Relaxed structures from a DFT study of these cases:
- a 2-atom Ag cluster on Si(111), with one CH3 on each top Si atom
- a single Ag adatom on Si(111), with one CH3 on each top Si atom
- a 3-atom Ag cluster on Si(111), with one CH3 on each top Si atom
- a 4-atom Ag cluster on Si(111), with one CH3 on each top Si atom
- a 5-atom Ag cluster on Si(111), with one CH3 on each top Si atom
- a 6-atom Ag cluster on Si(111), with one CH3 on each top Si atom

They can include metastable forms and reference structures, such as a clean host or a free molecule. Learned potentials proposed many of the starting structures, and made any amorphous part.

A slab (Ag5C9H36Si54, net moment 1 μB), relaxed in r2SCAN+rVV10 with the first 27 atoms held:
104
Lattice="11.531 0 0 -5.7655 9.9861 0 0 0 29.4" pbc="T T F"
H 1.919 1.111 2
H 5.762 1.111 2
H 9.606 1.111 2
H -0.003 4.44 2
H 3.841 4.44 2
H 7.684 4.44 2
H -1.925 7.769 2
H 1.919 7.769 2
H 5.762 7.769 2
Si 1.919 1.111 3.496
Si 5.762 1.111 3.496
Si 9.606 1.111 3.496
Si -0.003 4.44 3.496
Si 3.841 4.44 3.496
Si 7.684 4.44 3.496
Si -1.925 7.769 3.496
Si 1.919 7.769 3.496
Si 5.762 7.769 3.496
Si 3.841 0.002 4.28
Si 7.684 0.002 4.28
Si 11.528 0.002 4.28
Si 1.919 3.33 4.28
Si 5.762 3.33 4.28
Si 9.606 3.33 4.28
Si -0.003 6.659 4.28
Si 3.841 6.659 4.28
Si 7.684 6.659 4.28
Si 3.839 0.002 6.629
Si 7.684 0.002 6.629
Si 11.527 0.002 6.629
Si 1.917 3.331 6.628
Si 5.761 3.331 6.629
Si 9.607 3.33 6.628
Si -0.003 6.657 6.628
Si 3.839 6.659 6.629
Si 7.683 6.659 6.63
Si -0.002 2.221 7.415
Si 3.838 2.222 7.41
Si 7.685 2.222 7.408
Si -1.925 5.549 7.41
Si 1.919 5.548 7.415
Si 5.761 5.551 7.413
Si -3.848 8.879 7.413
Si -0.004 8.876 7.408
Si 3.84 8.878 7.412
Si 0.001 2.222 9.767
Si 3.837 2.223 9.759
Si 7.685 2.223 9.756
Si -1.923 5.548 9.759
Si 1.92 5.546 9.767
Si 5.759 5.552 9.764
Si -3.85 8.88 9.764
Si -0.004 8.876 9.756
Si 3.84 8.878 9.763
Si 5.76 1.111 10.531
Si 9.607 1.114 10.544
Si 7.683 4.443 10.543
Si -1.928 7.767 10.542
Si 1.917 7.767 10.546
Si 1.921 1.111 10.559
Si -0.004 4.441 10.558
Si 3.842 4.438 10.56
Si 5.761 7.77 10.557
C 5.754 1.113 12.432
C 1.923 1.111 12.466
C 9.593 1.116 12.454
C -0.012 4.442 12.465
C 3.841 4.438 12.466
C 7.677 4.445 12.452
C -1.931 7.769 12.451
C 1.91 7.771 12.457
C 5.756 7.773 12.463
H 6.378 0.311 12.835
H 4.744 0.97 12.824
H 8.573 0.985 12.826
H 6.136 2.055 12.831
H 9.975 2.061 12.848
H 8.278 3.623 12.848
H 6.658 4.324 12.83
H 8.079 5.38 12.848
H -1.317 6.958 12.848
H -2.944 7.652 12.841
H 0.891 7.668 12.84
H -1.528 8.711 12.833
H 2.32 8.709 12.843
H 2.536 0.298 12.861
H 10.205 0.306 12.856
H 0.911 0.989 12.858
H 2.323 2.047 12.858
H 0.591 3.623 12.86
H 4.459 3.63 12.865
H -1.026 4.327 12.852
H 2.83 4.307 12.856
H 0.392 5.376 12.859
H 4.231 5.38 12.857
H 2.508 6.951 12.857
H 6.369 6.961 12.858
H 4.744 7.648 12.853
H 6.15 8.713 12.854
Ag 8.448 1.159 15.495
Ag 7.023 3.413 15.504
Ag -1.288 8.767 15.521
Ag 1.378 8.773 15.487
Ag 5.743 1.101 15.729

A slab (Ag5C9H36Si54, net moment 1 μB), relaxed in r2SCAN+rVV10 with the first 27 atoms held:
104
Lattice="11.531 0 0 -5.7655 9.9861 0 0 0 29.4" pbc="T T F"
H 1.919 1.111 2
H 5.762 1.111 2
H 9.606 1.111 2
H -0.003 4.44 2
H 3.841 4.44 2
H 7.684 4.44 2
H -1.925 7.769 2
H 1.919 7.769 2
H 5.762 7.769 2
Si 1.919 1.111 3.496
Si 5.762 1.111 3.496
Si 9.606 1.111 3.496
Si -0.003 4.44 3.496
Si 3.841 4.44 3.496
Si 7.684 4.44 3.496
Si -1.925 7.769 3.496
Si 1.919 7.769 3.496
Si 5.762 7.769 3.496
Si 3.841 0.002 4.28
Si 7.684 0.002 4.28
Si 11.528 0.002 4.28
Si 1.919 3.33 4.28
Si 5.762 3.33 4.28
Si 9.606 3.33 4.28
Si -0.003 6.659 4.28
Si 3.841 6.659 4.28
Si 7.684 6.659 4.28
Si 7.685 0 6.627
Si 11.529 -0.001 6.627
Si 1.919 3.328 6.627
Si 5.763 3.328 6.627
Si 9.607 3.329 6.627
Si -3.845 6.66 6.625
Si -0.003 6.66 6.625
Si 3.842 6.658 6.627
Si -1.924 9.985 6.626
Si -0.002 2.218 7.41
Si 3.841 2.216 7.406
Si 7.685 2.218 7.41
Si -1.924 5.549 7.407
Si 1.918 5.549 7.405
Si 5.766 5.549 7.405
Si -3.845 8.878 7.414
Si -0.002 8.878 7.414
Si 3.842 8.876 7.412
Si 0 2.216 9.758
Si 3.843 2.215 9.752
Si 7.687 2.216 9.758
Si 1.92 5.549 9.75
Si 5.768 5.549 9.75
Si -1.922 5.553 9.754
Si -3.843 8.88 9.765
Si -0.002 8.88 9.764
Si 3.844 8.877 9.762
Si -0.002 4.437 10.536
Si 3.845 4.436 10.521
Si 7.691 4.438 10.536
Si 1.921 7.766 10.545
Si 5.767 7.766 10.547
Si 1.923 1.113 10.556
Si 5.765 1.114 10.556
Si 9.609 1.109 10.552
Si -1.921 7.768 10.554
C -0.006 4.432 12.446
C 3.843 4.43 12.419
C 7.689 4.431 12.446
C 1.918 1.116 12.462
C 5.76 1.12 12.462
C 9.606 1.107 12.459
C -1.922 7.761 12.461
C 1.921 7.754 12.455
C 5.766 7.752 12.457
H 0.904 0.996 12.848
H 8.592 0.996 12.847
H 0.602 3.605 12.825
H 4.464 3.624 12.816
H 8.28 3.599 12.834
H -1.018 4.32 12.839
H 2.834 4.297 12.816
H 6.668 4.328 12.826
H 0.412 5.361 12.841
H 4.229 5.369 12.824
H 8.1 5.359 12.848
H 2.531 6.926 12.831
H 6.363 6.919 12.838
H 0.909 7.631 12.846
H 4.749 7.639 12.843
H 2.524 0.299 12.858
H 6.364 0.301 12.859
H 10.206 0.284 12.851
H 4.746 1.008 12.852
H 10.017 2.038 12.853
H 2.319 2.051 12.861
H 6.163 2.055 12.857
H -1.313 6.943 12.851
H -2.934 7.64 12.851
H -1.52 8.696 12.856
H 2.33 8.682 12.858
H 6.179 8.678 12.862
Ag 1.196 4.244 15.437
Ag 6.464 4.157 15.479
Ag 5.221 6.513 15.458
Ag 2.513 6.559 15.467
Ag 3.828 4.2 15.744

A slab (Ag5C9H36Si54, net moment 1 μB), relaxed in r2SCAN+rVV10 with the first 27 atoms held:
104
Lattice="11.531 0 0 -5.7655 9.9861 0 0 0 29.4" pbc="T T F"
H 1.919 1.111 2
H 5.762 1.111 2
H 9.606 1.111 2
H -0.003 4.44 2
H 3.841 4.44 2
H 7.684 4.44 2
H -1.925 7.769 2
H 1.919 7.769 2
H 5.762 7.769 2
Si 1.919 1.111 3.496
Si 5.762 1.111 3.496
Si 9.606 1.111 3.496
Si -0.003 4.44 3.496
Si 3.841 4.44 3.496
Si 7.684 4.44 3.496
Si -1.925 7.769 3.496
Si 1.919 7.769 3.496
Si 5.762 7.769 3.496
Si 3.841 0.002 4.28
Si 7.684 0.002 4.28
Si 11.528 0.002 4.28
Si 1.919 3.33 4.28
Si 5.762 3.33 4.28
Si 9.606 3.33 4.28
Si -0.003 6.659 4.28
Si 3.841 6.659 4.28
Si 7.684 6.659 4.28
Si 3.838 0 6.628
Si 7.683 0.002 6.629
Si 11.528 0.002 6.629
Si 1.92 3.33 6.627
Si 5.761 3.331 6.628
Si 9.606 3.331 6.629
Si -0.004 6.659 6.629
Si 3.84 6.659 6.629
Si 7.685 6.659 6.63
Si -0.001 2.222 7.41
Si 3.84 2.218 7.411
Si 7.683 2.222 7.41
Si -1.925 5.55 7.416
Si 1.918 5.549 7.409
Si 5.763 5.55 7.412
Si -3.848 8.877 7.416
Si -0.006 8.879 7.41
Si 3.84 8.879 7.411
Si 0.003 2.227 9.76
Si 3.841 2.214 9.761
Si 7.678 2.227 9.759
Si 1.918 5.55 9.758
Si -1.924 5.551 9.767
Si 5.765 5.552 9.762
Si -3.849 8.877 9.768
Si -0.009 8.88 9.759
Si 3.84 8.879 9.761
Si 9.607 1.12 10.527
Si 3.842 4.435 10.533
Si 1.913 7.771 10.537
Si 1.918 1.11 10.557
Si 5.764 1.11 10.556
Si -0.001 4.444 10.558
Si 7.684 4.443 10.556
Si -1.926 7.769 10.558
Si 5.759 7.769 10.558
C 9.613 1.124 12.441
C 3.83 4.423 12.443
C 1.904 7.768 12.442
C 1.919 1.107 12.464
C 5.771 1.112 12.462
C 0.004 4.437 12.466
C 7.679 4.442 12.462
C -1.924 7.768 12.463
C 5.75 7.76 12.464
H 10.232 0.297 12.806
H 8.598 0.993 12.824
H 10.017 2.06 12.833
H 4.431 3.604 12.842
H 2.804 4.304 12.806
H 4.222 5.359 12.846
H 2.514 6.945 12.83
H 0.896 7.646 12.843
H 2.311 8.701 12.841
H 2.546 0.302 12.852
H 6.397 0.309 12.856
H 0.911 0.964 12.858
H 4.764 0.974 12.858
H 2.302 2.05 12.859
H 6.157 2.057 12.851
H 0.601 3.609 12.853
H 8.286 3.626 12.857
H -1.008 4.332 12.86
H 6.666 4.324 12.852
H 0.422 5.364 12.866
H 8.08 5.378 12.855
H -1.329 6.94 12.855
H 6.368 6.952 12.86
H 4.736 7.622 12.853
H -2.938 7.666 12.855
H -1.505 8.695 12.857
H 6.13 8.699 12.871
Ag 9.536 0.222 15.253
Ag 3.361 7.584 15.302
Ag 2.887 4.977 15.373
Ag 2.629 6.391 17.622
Ag 3.142 9.046 17.567

A slab (Ag5C9H36Si54, net moment 1 μB), relaxed in r2SCAN+rVV10 with the first 27 atoms held:
104
Lattice="11.531 0 0 -5.7655 9.9861 0 0 0 29.4" pbc="T T F"
H 1.919 1.111 2
H 5.762 1.111 2
H 9.606 1.111 2
H -0.003 4.44 2
H 3.841 4.44 2
H 7.684 4.44 2
H -1.925 7.769 2
H 1.919 7.769 2
H 5.762 7.769 2
Si 1.919 1.111 3.496
Si 5.762 1.111 3.496
Si 9.606 1.111 3.496
Si -0.003 4.44 3.496
Si 3.841 4.44 3.496
Si 7.684 4.44 3.496
Si -1.925 7.769 3.496
Si 1.919 7.769 3.496
Si 5.762 7.769 3.496
Si 3.841 0.002 4.28
Si 7.684 0.002 4.28
Si 11.528 0.002 4.28
Si 1.919 3.33 4.28
Si 5.762 3.33 4.28
Si 9.606 3.33 4.28
Si -0.003 6.659 4.28
Si 3.841 6.659 4.28
Si 7.684 6.659 4.28
Si 3.84 0.001 6.63
Si 7.683 0.001 6.63
Si 1.919 3.329 6.629
Si 5.762 3.33 6.63
Si 9.605 3.329 6.629
Si -0.003 6.66 6.629
Si 3.841 6.661 6.627
Si 7.683 6.661 6.628
Si 5.762 9.984 6.628
Si -0.004 2.216 7.405
Si 3.84 2.22 7.413
Si 7.683 2.22 7.413
Si -1.927 5.551 7.406
Si 1.921 5.551 7.406
Si 5.762 5.55 7.411
Si -3.848 8.878 7.416
Si -0.004 8.878 7.415
Si 3.839 8.878 7.417
Si -0.004 2.208 9.752
Si 3.84 2.217 9.764
Si 7.683 2.216 9.764
Si -1.928 5.553 9.754
Si 1.923 5.553 9.753
Si 5.762 5.553 9.761
Si -3.847 8.878 9.768
Si -0.004 8.877 9.766
Si 3.838 8.878 9.769
Si -0.003 4.432 10.508
Si 3.842 4.438 10.543
Si 7.682 4.438 10.541
Si 1.918 1.111 10.557
Si 5.761 1.11 10.557
Si 9.605 1.112 10.558
Si -1.925 7.768 10.558
Si 1.916 7.768 10.557
Si 5.761 7.77 10.56
C 0 4.434 12.414
C 1.91 1.117 12.463
C 5.758 1.115 12.462
C 9.601 1.12 12.463
C 3.839 4.447 12.456
C 7.685 4.454 12.455
C -1.93 7.767 12.463
C 1.907 7.764 12.463
C 5.755 7.766 12.466
H 0.898 0.991 12.85
H 0.625 3.634 12.816
H -1.012 4.307 12.806
H 2.818 4.334 12.835
H 0.392 5.389 12.779
H 4.241 5.389 12.836
H 8.101 5.402 12.814
H 2.522 0.305 12.859
H 6.37 0.303 12.859
H 10.206 0.303 12.861
H 4.746 0.993 12.852
H 8.588 1.003 12.851
H 2.304 2.055 12.859
H 6.156 2.054 12.852
H 10.004 2.055 12.857
H 4.44 3.63 12.861
H 8.296 3.64 12.852
H 6.675 4.351 12.857
H -1.336 6.944 12.867
H 2.511 6.945 12.862
H 6.373 6.958 12.862
H 0.895 7.642 12.854
H 4.742 7.634 12.854
H -2.945 7.661 12.853
H -1.519 8.697 12.86
H 2.309 8.697 12.863
H 6.143 8.706 12.861
Ag -2.672 5.224 15.26
Ag -0.008 5.244 15.275
Ag 2.653 5.255 15.307
Ag -1.384 5.543 17.578
Ag 1.321 5.559 17.605

A slab (Ag5C9H36Si54, net moment 1 μB), relaxed in PBEsol with the first 27 atoms held:
104
Lattice="11.531 0 0 -5.7655 9.9861 0 0 0 29.4" pbc="T T F"
H 1.919 1.111 2
H 5.762 1.111 2
H 9.606 1.111 2
H -0.003 4.44 2
H 3.841 4.44 2
H 7.684 4.44 2
H -1.925 7.769 2
H 1.919 7.769 2
H 5.762 7.769 2
Si 1.919 1.111 3.496
Si 5.762 1.111 3.496
Si 9.606 1.111 3.496
Si -0.003 4.44 3.496
Si 3.841 4.44 3.496
Si 7.684 4.44 3.496
Si -1.925 7.769 3.496
Si 1.919 7.769 3.496
Si 5.762 7.769 3.496
Si 3.841 0.002 4.28
Si 7.684 0.002 4.28
Si 11.528 0.002 4.28
Si 1.919 3.33 4.28
Si 5.762 3.33 4.28
Si 9.606 3.33 4.28
Si -0.003 6.659 4.28
Si 3.841 6.659 4.28
Si 7.684 6.659 4.28
Si 3.84 0.002 6.625
Si 7.683 0.002 6.625
Si 11.527 0.002 6.625
Si 1.918 3.331 6.624
Si 5.762 3.331 6.625
Si 9.607 3.33 6.625
Si -0.003 6.658 6.625
Si 3.84 6.659 6.625
Si 7.683 6.659 6.625
Si -0.003 2.221 7.407
Si 3.839 2.222 7.403
Si 7.685 2.222 7.404
Si -1.926 5.55 7.405
Si 1.919 5.549 7.407
Si 5.762 5.55 7.406
Si -3.847 8.879 7.406
Si -0.004 8.877 7.404
Si 3.84 8.879 7.406
Si 3.838 2.222 9.748
Si 7.685 2.222 9.75
Si 0 2.221 9.754
Si -1.923 5.548 9.752
Si 1.92 5.547 9.755
Si 5.76 5.551 9.753
Si -3.849 8.88 9.753
Si -0.004 8.877 9.75
Si 3.84 8.878 9.754
Si 1.921 1.111 10.545
Si 5.76 1.112 10.526
Si 9.607 1.113 10.536
Si -0.003 4.44 10.544
Si 3.842 4.438 10.546
Si 7.683 4.442 10.537
Si -1.927 7.768 10.536
Si 1.918 7.767 10.539
Si 5.762 7.769 10.543
C 5.752 1.112 12.427
C 9.606 1.117 12.446
C -0.007 4.44 12.449
C 7.679 4.446 12.447
C -1.934 7.761 12.447
C 1.915 7.765 12.45
C 5.759 7.772 12.448
C 1.922 1.114 12.45
C 3.841 4.441 12.451
H 2.572 0.319 12.849
H 6.407 0.323 12.833
H 10.255 0.32 12.842
H 4.738 0.933 12.819
H 0.907 0.952 12.844
H 8.585 0.951 12.833
H 2.289 2.075 12.842
H 6.106 2.075 12.832
H 9.967 2.082 12.835
H 0.636 3.638 12.844
H 8.318 3.639 12.844
H -1.025 4.282 12.84
H 2.826 4.274 12.843
H 6.657 4.288 12.832
H 0.363 5.399 12.844
H 4.2 5.406 12.84
H 8.052 5.406 12.839
H -1.29 6.957 12.838
H 2.55 6.956 12.843
H 6.406 6.973 12.843
H -2.955 7.605 12.831
H 0.892 7.622 12.837
H 4.743 7.612 12.842
H -1.558 8.72 12.845
H 2.296 8.724 12.842
H 6.127 8.733 12.84
H 4.493 3.649 12.853
Ag 8.454 1.144 15.486
Ag 7.037 3.386 15.513
Ag -1.263 8.783 15.53
Ag 1.389 8.778 15.48
Ag 5.775 1.089 15.759

A slab (Ag5C9H36Si54, net moment 1 μB), relaxed in rev-vdW-DF2 with the first 27 atoms held:
104
Lattice="11.531 0 0 -5.7655 9.9861 0 0 0 29.4" pbc="T T F"
H 1.919 1.111 2
H 5.762 1.111 2
H 9.606 1.111 2
H -0.003 4.44 2
H 3.841 4.44 2
H 7.684 4.44 2
H -1.925 7.769 2
H 1.919 7.769 2
H 5.762 7.769 2
Si 1.919 1.111 3.496
Si 5.762 1.111 3.496
Si 9.606 1.111 3.496
Si -0.003 4.44 3.496
Si 3.841 4.44 3.496
Si 7.684 4.44 3.496
Si -1.925 7.769 3.496
Si 1.919 7.769 3.496
Si 5.762 7.769 3.496
Si 3.841 0.002 4.28
Si 7.684 0.002 4.28
Si 11.528 0.002 4.28
Si 1.919 3.33 4.28
Si 5.762 3.33 4.28
Si 9.606 3.33 4.28
Si -0.003 6.659 4.28
Si 3.841 6.659 4.28
Si 7.684 6.659 4.28
Si 3.84 0.002 6.636
Si 7.684 0.002 6.636
Si 11.528 0.003 6.637
Si 1.918 3.331 6.635
Si 5.761 3.331 6.636
Si 9.607 3.33 6.635
Si -0.002 6.658 6.635
Si 3.84 6.659 6.637
Si 7.684 6.66 6.637
Si -0.002 2.221 7.43
Si 3.838 2.222 7.427
Si 7.685 2.222 7.425
Si -1.925 5.549 7.426
Si 1.919 5.548 7.43
Si 5.761 5.55 7.429
Si -3.848 8.879 7.429
Si -0.004 8.877 7.425
Si 3.84 8.878 7.428
Si 0 2.221 9.789
Si 3.839 2.222 9.783
Si 7.684 2.222 9.78
Si -1.923 5.548 9.783
Si 1.92 5.547 9.789
Si 5.76 5.551 9.786
Si -3.849 8.88 9.787
Si -0.004 8.878 9.78
Si 3.841 8.878 9.785
Si 1.921 1.111 10.586
Si 5.761 1.112 10.566
Si 9.605 1.113 10.573
Si -0.004 4.44 10.586
Si 3.842 4.438 10.586
Si 7.684 4.442 10.572
Si -1.926 7.768 10.572
Si 1.918 7.768 10.574
Si 5.761 7.769 10.584
C 1.925 1.111 12.502
C 5.758 1.111 12.476
C 9.601 1.116 12.492
C -0.009 4.442 12.502
C 3.842 4.438 12.502
C 7.682 4.443 12.491
C -1.93 7.762 12.491
C 1.911 7.769 12.493
C 5.757 7.771 12.501
H 2.561 0.306 12.897
H 6.402 0.316 12.877
H 10.239 0.313 12.89
H 4.744 0.948 12.87
H 0.91 0.964 12.899
H 8.581 0.966 12.879
H 2.307 2.063 12.897
H 6.123 2.069 12.876
H 9.975 2.074 12.883
H 0.62 3.633 12.899
H 4.482 3.636 12.9
H 8.31 3.631 12.886
H -1.027 4.301 12.893
H 2.828 4.285 12.897
H 6.663 4.298 12.879
H 0.375 5.394 12.897
H 4.216 5.394 12.895
H 8.067 5.394 12.885
H -1.299 6.952 12.883
H 2.535 6.956 12.892
H 6.391 6.965 12.897
H -2.949 7.619 12.879
H 0.889 7.638 12.879
H 4.74 7.626 12.894
H -1.544 8.713 12.888
H 2.302 8.722 12.885
H 6.137 8.725 12.895
Ag 8.46 1.169 15.693
Ag 7.023 3.452 15.748
Ag 1.37 8.758 15.69
Ag -1.329 8.76 15.756
Ag 5.728 1.114 15.922

A slab (Ag5C9H36Si54, net moment 1 μB), relaxed in PBEsol with the first 27 atoms held:
104
Lattice="11.531 0 0 -5.7655 9.9861 0 0 0 29.4" pbc="T T F"
H 1.919 1.111 2
H 5.762 1.111 2
H 9.606 1.111 2
H -0.003 4.44 2
H 3.841 4.44 2
H 7.684 4.44 2
H -1.925 7.769 2
H 1.919 7.769 2
H 5.762 7.769 2
Si 1.919 1.111 3.496
Si 5.762 1.111 3.496
Si 9.606 1.111 3.496
Si -0.003 4.44 3.496
Si 3.841 4.44 3.496
Si 7.684 4.44 3.496
Si -1.925 7.769 3.496
Si 1.919 7.769 3.496
Si 5.762 7.769 3.496
Si 3.841 0.002 4.28
Si 7.684 0.002 4.28
Si 11.528 0.002 4.28
Si 1.919 3.33 4.28
Si 5.762 3.33 4.28
Si 9.606 3.33 4.28
Si -0.003 6.659 4.28
Si 3.841 6.659 4.28
Si 7.684 6.659 4.28
Si 3.84 0.002 6.626
Si 7.684 0.002 6.626
Si 1.919 3.33 6.625
Si 5.762 3.33 6.626
Si 9.605 3.33 6.625
Si -0.003 6.66 6.625
Si 3.842 6.661 6.624
Si 7.683 6.66 6.624
Si 5.762 9.985 6.624
Si -0.004 2.217 7.399
Si 3.84 2.221 7.408
Si 7.684 2.221 7.408
Si -1.927 5.551 7.402
Si 1.921 5.551 7.402
Si 5.762 5.55 7.407
Si -3.847 8.879 7.409
Si -0.004 8.879 7.408
Si 3.84 8.879 7.409
Si -0.003 2.21 9.744
Si -1.927 5.552 9.748
Si 1.923 5.552 9.747
Si 3.841 2.219 9.756
Si 7.684 2.218 9.756
Si 5.763 5.553 9.755
Si -3.846 8.878 9.757
Si -0.003 8.878 9.756
Si 3.839 8.878 9.758
Si 1.919 1.111 10.546
Si 5.762 1.11 10.546
Si 9.606 1.111 10.546
Si -0.002 4.433 10.505
Si 3.842 4.439 10.538
Si 7.684 4.439 10.537
Si -1.924 7.768 10.547
Si 1.917 7.768 10.547
Si 5.762 7.771 10.547
C 0.001 4.431 12.413
C 1.912 1.115 12.45
C 5.759 1.115 12.45
C 9.602 1.117 12.45
C 3.842 4.448 12.451
C 7.687 4.452 12.451
C -1.93 7.771 12.451
C 1.907 7.767 12.451
C 5.756 7.768 12.453
H 2.561 0.319 12.847
H 6.408 0.319 12.848
H 10.245 0.317 12.849
H 0.895 0.95 12.839
H 4.743 0.953 12.842
H 8.585 0.959 12.84
H 2.273 2.077 12.847
H 6.125 2.078 12.841
H 9.972 2.076 12.846
H 0.663 3.645 12.811
H 8.335 3.652 12.845
H -1.015 4.267 12.808
H 2.817 4.297 12.836
H 0.365 5.41 12.781
H 4.213 5.416 12.828
H 8.072 5.424 12.816
H 6.412 6.976 12.849
H -2.95 7.626 12.843
H 0.891 7.607 12.845
H 4.739 7.596 12.842
H -1.551 8.725 12.848
H 6.113 8.732 12.848
H 4.48 3.647 12.855
H 6.672 4.309 12.852
H -1.302 6.963 12.862
H 2.545 6.963 12.857
H 2.278 8.724 12.851
Ag -2.658 5.22 15.246
Ag -0.006 5.242 15.264
Ag 2.645 5.253 15.293
Ag -1.376 5.544 17.559
Ag 1.319 5.562 17.585

A slab (Ag5C9H36Si54, net moment 1 μB), relaxed in rev-vdW-DF2 with the first 27 atoms held:
104
Lattice="11.531 0 0 -5.7655 9.9861 0 0 0 29.4" pbc="T T F"
H 1.919 1.111 2
H 5.762 1.111 2
H 9.606 1.111 2
H -0.003 4.44 2
H 3.841 4.44 2
H 7.684 4.44 2
H -1.925 7.769 2
H 1.919 7.769 2
H 5.762 7.769 2
Si 1.919 1.111 3.496
Si 5.762 1.111 3.496
Si 9.606 1.111 3.496
Si -0.003 4.44 3.496
Si 3.841 4.44 3.496
Si 7.684 4.44 3.496
Si -1.925 7.769 3.496
Si 1.919 7.769 3.496
Si 5.762 7.769 3.496
Si 3.841 0.002 4.28
Si 7.684 0.002 4.28
Si 11.528 0.002 4.28
Si 1.919 3.33 4.28
Si 5.762 3.33 4.28
Si 9.606 3.33 4.28
Si -0.003 6.659 4.28
Si 3.841 6.659 4.28
Si 7.684 6.659 4.28
Si 3.84 0.001 6.637
Si 7.684 0.001 6.637
Si 11.527 -0.001 6.635
Si 1.919 3.33 6.636
Si 5.762 3.33 6.637
Si 9.606 3.33 6.636
Si -0.003 6.66 6.636
Si 3.841 6.661 6.635
Si 7.684 6.661 6.635
Si -0.003 2.217 7.423
Si 3.841 2.22 7.429
Si 7.684 2.22 7.429
Si -1.926 5.551 7.424
Si 1.921 5.551 7.424
Si 5.763 5.55 7.426
Si -3.847 8.879 7.431
Si -0.003 8.879 7.429
Si 3.84 8.879 7.432
Si -0.003 2.212 9.778
Si 3.841 2.217 9.786
Si 7.684 2.217 9.787
Si -1.927 5.553 9.78
Si 1.922 5.553 9.779
Si 5.762 5.553 9.783
Si -3.846 8.878 9.789
Si -0.003 8.878 9.787
Si 3.84 8.878 9.79
Si -0.002 4.435 10.548
Si 1.919 1.111 10.585
Si 5.763 1.11 10.585
Si 9.606 1.111 10.585
Si 3.842 4.438 10.571
Si 7.684 4.44 10.57
Si -1.923 7.77 10.584
Si 1.918 7.768 10.584
Si 5.762 7.769 10.586
C 1.915 1.117 12.5
C 5.761 1.115 12.5
C 9.605 1.116 12.501
C -0.002 4.427 12.466
C 3.848 4.447 12.492
C 7.685 4.442 12.493
C -1.927 7.772 12.498
C 1.908 7.768 12.499
C 5.759 7.765 12.502
H 2.55 0.314 12.899
H 6.394 0.309 12.898
H 10.235 0.307 12.898
H 0.898 0.971 12.893
H 4.745 0.971 12.894
H 8.588 0.974 12.893
H 2.292 2.072 12.895
H 6.143 2.068 12.892
H 9.989 2.067 12.896
H 0.644 3.63 12.861
H 4.475 3.637 12.892
H 8.313 3.629 12.884
H -1.018 4.268 12.856
H 2.828 4.313 12.885
H 6.668 4.311 12.891
H 0.37 5.391 12.85
H 4.239 5.403 12.871
H 8.084 5.398 12.873
H -1.309 6.957 12.903
H 2.533 6.957 12.902
H 6.399 6.963 12.897
H -2.946 7.644 12.892
H 0.89 7.627 12.89
H 4.743 7.612 12.894
H -1.532 8.719 12.894
H 2.292 8.718 12.898
H 6.132 8.72 12.899
Ag -2.698 5.232 15.466
Ag 2.686 5.244 15.512
Ag -0.005 5.252 15.476
Ag -1.393 5.614 17.802
Ag 1.341 5.626 17.826

A slab (Ag6C9H36Si54), relaxed in r2SCAN+rVV10 with the first 27 atoms held:
105
Lattice="11.531 0 0 -5.7655 9.9861 0 0 0 29.4" pbc="T T F"
H 1.919 1.111 2
H 5.762 1.111 2
H 9.606 1.111 2
H -0.003 4.44 2
H 3.841 4.44 2
H 7.684 4.44 2
H -1.925 7.769 2
H 1.919 7.769 2
H 5.762 7.769 2
Si 1.919 1.111 3.496
Si 5.762 1.111 3.496
Si 9.606 1.111 3.496
Si -0.003 4.44 3.496
Si 3.841 4.44 3.496
Si 7.684 4.44 3.496
Si -1.925 7.769 3.496
Si 1.919 7.769 3.496
Si 5.762 7.769 3.496
Si 3.841 0.002 4.28
Si 7.684 0.002 4.28
Si 11.528 0.002 4.28
Si 1.919 3.33 4.28
Si 5.762 3.33 4.28
Si 9.606 3.33 4.28
Si -0.003 6.659 4.28
Si 3.841 6.659 4.28
Si 7.684 6.659 4.28
Si 3.838 0.003 6.632
Si 7.681 0.004 6.633
Si 11.526 0.004 6.633
Si 1.917 3.332 6.632
Si 5.76 3.332 6.632
Si 9.604 3.333 6.634
Si -0.007 6.66 6.634
Si 3.838 6.66 6.633
Si 7.682 6.66 6.634
Si -0.007 2.225 7.425
Si 3.836 2.224 7.425
Si 7.679 2.225 7.426
Si -1.93 5.552 7.431
Si 1.913 5.551 7.425
Si 5.758 5.551 7.425
Si -3.851 8.881 7.425
Si -0.009 8.881 7.426
Si 3.835 8.881 7.421
Si -0.007 2.229 9.778
Si 3.836 2.227 9.778
Si 7.679 2.229 9.778
Si -1.93 5.556 9.787
Si 1.911 5.553 9.778
Si 5.759 5.553 9.778
Si -3.849 8.883 9.778
Si -0.011 8.883 9.778
Si 3.835 8.884 9.772
Si 1.911 1.118 10.572
Si 5.755 1.118 10.572
Si 9.599 1.118 10.565
Si -0.01 4.446 10.584
Si 3.832 4.447 10.572
Si 7.676 4.446 10.584
Si -1.933 7.776 10.585
Si 1.911 7.775 10.565
Si 5.755 7.775 10.564
C 1.91 1.112 12.482
C 5.754 1.116 12.482
C 9.599 1.113 12.468
C -0.012 4.44 12.49
C 3.824 4.443 12.482
C 7.664 4.444 12.491
C -1.937 7.778 12.492
C 1.906 7.776 12.469
C 5.745 7.77 12.467
H 2.521 0.293 12.867
H 6.38 0.305 12.864
H 10.223 0.304 12.857
H 0.894 0.984 12.866
H 4.745 0.98 12.876
H 8.591 0.971 12.865
H 2.305 2.05 12.878
H 6.149 2.057 12.871
H 9.987 2.053 12.866
H 0.596 3.621 12.879
H 4.431 3.625 12.876
H 8.27 3.626 12.885
H -1.024 4.318 12.88
H 2.808 4.332 12.867
H 6.649 4.327 12.876
H 0.39 5.374 12.886
H 4.229 5.383 12.869
H 8.064 5.38 12.884
H -1.346 6.948 12.883
H 2.52 6.963 12.866
H 6.367 6.965 12.864
H 4.732 7.63 12.855
H -2.952 7.683 12.883
H 0.895 7.656 12.864
H -1.511 8.704 12.883
H 2.307 8.714 12.861
H 6.122 8.714 12.867
Ag 0.733 0.409 15.549
Ag 6.965 0.445 15.551
Ag 3.81 5.819 15.563
Ag 9.615 0.476 15.698
Ag 2.461 8.101 15.695
Ag 5.204 8.078 15.698
